Relaxed structures from a DFT study of GaCl3 adsorbed on bare Si(100), with buckled dimers (p(2×2))

They can include metastable forms and reference structures, such as a clean host or a free molecule. Learned potentials proposed many of the starting structures, and made any amorphous part.

A slab (Cl3GaH16Si56), relaxed in r2SCAN+rVV10 with the first 32 atoms held:
76
Lattice="10.8715 0 0 0 10.8715 0 0 0 30" pbc="T T F"
H 0.814 0.797 5.007
H 6.227 0.815 5
H 1.92 1.904 5.007
H 7.338 1.927 5
H 3.515 3.532 5.007
H 8.969 3.509 5
H 4.622 4.638 5.007
H 10.08 4.62 5
H 6.25 6.233 5.007
H 0.791 6.251 5
H 7.356 7.339 5.007
H 1.903 7.362 5
H 3.533 8.945 5
H 8.951 8.968 5.007
H 4.644 10.056 5
H 10.057 10.074 5.007
Si 0 0 5.929
Si 5.436 0 5.929
Si 2.718 2.718 5.929
Si 8.154 2.718 5.929
Si 0 5.436 5.929
Si 5.436 5.436 5.929
Si 2.718 8.154 5.929
Si 8.154 8.154 5.929
Si 4.077 1.359 7.287
Si 9.513 1.359 7.287
Si 1.359 4.077 7.287
Si 6.795 4.077 7.287
Si 4.077 6.795 7.287
Si 9.513 6.795 7.287
Si 1.359 9.513 7.287
Si 6.795 9.513 7.287
Si 2.716 0.009 8.645
Si 8.138 0.011 8.646
Si 5.482 2.677 8.641
Si 10.83 2.761 8.648
Si 2.713 5.442 8.649
Si 8.19 5.41 8.636
Si 0.023 8.114 8.646
Si 5.392 8.198 8.636
Si 1.338 1.399 9.931
Si 4.09 4.032 9.919
Si 6.795 6.8 9.863
Si 9.521 9.505 9.928
Si 6.834 1.362 10.094
Si 9.504 4.089 10.118
Si 1.343 6.753 10.078
Si 4.058 9.551 10.073
Si 10.86 0.01 11.248
Si 5.496 5.411 11.179
Si 8.118 8.139 11.227
Si 2.703 2.739 11.279
Si 2.667 8.175 11.416
Si 5.403 0.071 11.468
Si 8.188 2.704 11.543
Si 0.021 5.394 11.546
Si 4.139 6.724 12.524
Si 9.497 6.922 12.75
Si 1.212 9.53 12.701
Si 6.828 9.508 12.692
Si 9.745 1.406 12.842
Si 4.035 1.517 12.76
Si 6.62 4.014 12.797
Si 1.41 3.922 12.852
Si 8.913 10.216 13.497
Si 7.521 5.998 13.565
Si 2.226 0.453 13.81
Si 3.34 4.928 13.796
Si 5.834 7.702 13.808
Si 10.436 8.592 14.151
Si 4.953 3.162 14.255
Si 0.557 2.217 14.354
Cl 3.1 10.225 15.597
Cl 2.922 6.118 15.674
Ga 4.508 8.055 15.775
Cl 4.677 8.219 17.885

A slab (Cl3GaH16Si56), relaxed in r2SCAN+rVV10 with the first 32 atoms held:
76
Lattice="10.8715 0 0 0 10.8715 0 0 0 30" pbc="T T F"
H 0.814 0.797 5.007
H 6.227 0.815 5
H 1.92 1.904 5.007
H 7.338 1.927 5
H 3.515 3.532 5.007
H 8.969 3.509 5
H 4.622 4.638 5.007
H 10.08 4.62 5
H 6.25 6.233 5.007
H 0.791 6.251 5
H 7.356 7.339 5.007
H 1.903 7.362 5
H 3.533 8.945 5
H 8.951 8.968 5.007
H 4.644 10.056 5
H 10.057 10.074 5.007
Si 0 0 5.929
Si 5.436 0 5.929
Si 2.718 2.718 5.929
Si 8.154 2.718 5.929
Si 0 5.436 5.929
Si 5.436 5.436 5.929
Si 2.718 8.154 5.929
Si 8.154 8.154 5.929
Si 4.077 1.359 7.287
Si 9.513 1.359 7.287
Si 1.359 4.077 7.287
Si 6.795 4.077 7.287
Si 4.077 6.795 7.287
Si 9.513 6.795 7.287
Si 1.359 9.513 7.287
Si 6.795 9.513 7.287
Si 2.719 0.005 8.648
Si 8.139 0.006 8.645
Si 5.482 2.671 8.637
Si 10.832 2.761 8.646
Si 2.714 5.445 8.65
Si 8.184 5.416 8.638
Si 0.029 8.112 8.644
Si 5.392 8.198 8.639
Si 1.34 1.397 9.928
Si 4.097 4.035 9.909
Si 6.786 6.802 9.876
Si 9.517 9.49 9.923
Si 6.819 1.343 10.09
Si 9.508 4.096 10.108
Si 1.364 6.775 10.085
Si 4.055 9.544 10.085
Si 5.474 5.418 11.187
Si 8.119 8.138 11.242
Si 10.862 10.869 11.238
Si 2.703 2.745 11.271
Si 5.405 0.041 11.491
Si 8.17 2.704 11.501
Si 0.029 5.422 11.525
Si 2.69 8.176 11.464
Si 4.152 6.711 12.591
Si 6.804 9.455 12.737
Si 9.688 1.383 12.782
Si 4.076 1.538 12.781
Si 1.424 3.97 12.819
Si 6.639 4.02 12.758
Si 9.532 6.941 12.753
Si 1.217 9.535 12.753
Si 2.044 0.703 13.531
Si 7.559 5.991 13.512
Si 8.884 10.197 13.51
Si 3.339 4.913 13.861
Si 5.878 7.625 13.897
Si 0.471 2.293 14.233
Si 10.436 8.606 14.196
Si 4.995 3.171 14.257
Cl 2.966 5.899 15.761
Cl 3.309 9.537 15.865
Ga 4.729 7.877 15.97
Cl 5.393 7.423 17.94

A slab (Cl3GaH16Si56), relaxed in r2SCAN+rVV10 with the first 32 atoms held:
76
Lattice="10.8715 0 0 0 10.8715 0 0 0 30" pbc="T T F"
H 0.814 0.797 5.007
H 6.227 0.815 5
H 1.92 1.904 5.007
H 7.338 1.927 5
H 3.515 3.532 5.007
H 8.969 3.509 5
H 4.622 4.638 5.007
H 10.08 4.62 5
H 6.25 6.233 5.007
H 0.791 6.251 5
H 7.356 7.339 5.007
H 1.903 7.362 5
H 3.533 8.945 5
H 8.951 8.968 5.007
H 4.644 10.056 5
H 10.057 10.074 5.007
Si 0 0 5.929
Si 5.436 0 5.929
Si 2.718 2.718 5.929
Si 8.154 2.718 5.929
Si 0 5.436 5.929
Si 5.436 5.436 5.929
Si 2.718 8.154 5.929
Si 8.154 8.154 5.929
Si 4.077 1.359 7.287
Si 9.513 1.359 7.287
Si 1.359 4.077 7.287
Si 6.795 4.077 7.287
Si 4.077 6.795 7.287
Si 9.513 6.795 7.287
Si 1.359 9.513 7.287
Si 6.795 9.513 7.287
Si 8.138 0.02 8.643
Si 5.476 2.684 8.644
Si 10.832 2.75 8.646
Si 2.713 5.446 8.645
Si 8.174 5.415 8.641
Si 0.032 8.116 8.64
Si 5.394 8.195 8.639
Si 2.725 10.865 8.647
Si 1.337 1.372 9.927
Si 4.106 4.069 9.923
Si 6.787 6.813 9.888
Si 9.525 9.504 9.903
Si 6.813 1.356 10.097
Si 9.494 4.076 10.098
Si 1.368 6.772 10.079
Si 4.061 9.535 10.089
Si 10.856 -0.001 11.248
Si 2.723 2.723 11.247
Si 5.488 5.425 11.232
Si 8.147 8.157 11.203
Si 5.424 0.02 11.491
Si 8.158 2.708 11.528
Si 0.007 5.421 11.485
Si 2.7 8.159 11.474
Si 4.157 6.741 12.695
Si 9.465 6.904 12.673
Si 6.867 9.451 12.703
Si 9.641 1.308 12.767
Si 4.077 1.509 12.776
Si 1.343 3.922 12.78
Si 6.676 4.099 12.782
Si 1.23 9.517 12.764
Si 2.012 0.71 13.508
Si 3.423 4.678 13.499
Si 7.684 5.945 13.856
Si 5.965 7.635 13.896
Si 8.722 10.308 13.874
Si 10.373 8.572 14.074
Si 0.421 2.257 14.196
Si 5.02 3.153 14.216
Cl 8.31 5.684 15.864
Cl 5.443 8.105 15.853
Cl 8.223 10.736 15.896
Ga 9.81 8.21 16.658
